Relaxed surfaces of TeS15Cd14Mg2 (P4/mmm)

Miller indices refer to the conventional cell with roughly a = 7.7 Å, c = 10.9 Å. A slab's termination, or an adsorbate's site, needn't be the most stable one. Unless it was free, the lattice is the bulk crystal's, which may come from another functional.

A (100) slab (28 Cd, 4 Mg, 30 S and 2 Te atoms), relaxed in r2SCAN with the first 24 atoms held:
64
Lattice="7.748 0 0 0 10.9338 0 0 0 29.8759" pbc="T T F"
Cd 2.023 0 12.915
Cd 5.725 0 12.915
S 1.994 2.764 12.944
S 5.754 2.764 12.944
S 1.994 8.17 12.944
S 5.754 8.17 12.944
Cd 1.961 5.467 12.977
Cd 5.787 5.467 12.977
Te 0 0 14.938
S 3.874 0 14.938
Cd 3.874 2.732 14.938
Cd 0 2.866 14.938
S 0 5.467 14.938
S 3.874 5.467 14.938
Cd 0 8.067 14.938
Cd 3.874 8.201 14.938
S 1.994 2.764 16.932
S 5.754 2.764 16.932
Cd 1.961 5.467 16.899
Cd 5.787 5.467 16.899
S 1.994 8.17 16.932
S 5.754 8.17 16.932
Cd 2.023 0 16.961
Cd 5.725 0 16.961
Te 0 0 6.885
S 0 5.467 7.351
Cd 0 2.854 7.605
Cd 0 8.079 7.605
Cd 1.817 0 9.168
Cd 5.931 0 9.168
S 1.993 2.728 9.215
S 5.755 2.728 9.215
Cd 1.819 5.467 9.242
Cd 5.929 5.467 9.242
S 1.993 8.206 9.215
S 5.755 8.206 9.215
S 3.874 0 10.912
S 3.874 5.467 10.876
Mg 3.874 2.774 11.039
Mg 3.874 8.16 11.039
S 0 0 11.142
Cd 0 2.724 11.056
Cd 0 8.209 11.056
S 0 5.467 11.207
S 3.874 0 18.727
S 3.874 5.467 18.705
Cd 0 2.73 18.825
Mg 3.874 2.775 18.838
Cd 0 8.204 18.825
Mg 3.874 8.159 18.838
S 0 5.467 19.007
S 0 0 19.078
S 1.983 2.737 20.634
S 5.765 2.737 20.634
S 1.983 8.197 20.634
S 5.765 8.197 20.634
Cd 2.064 0 20.724
Cd 5.684 0 20.724
Cd 2.078 5.467 20.678
Cd 5.67 5.467 20.678
Cd 3.874 2.745 22.325
Cd 3.874 8.189 22.325
S 3.874 0 22.592
S 3.874 5.467 22.58
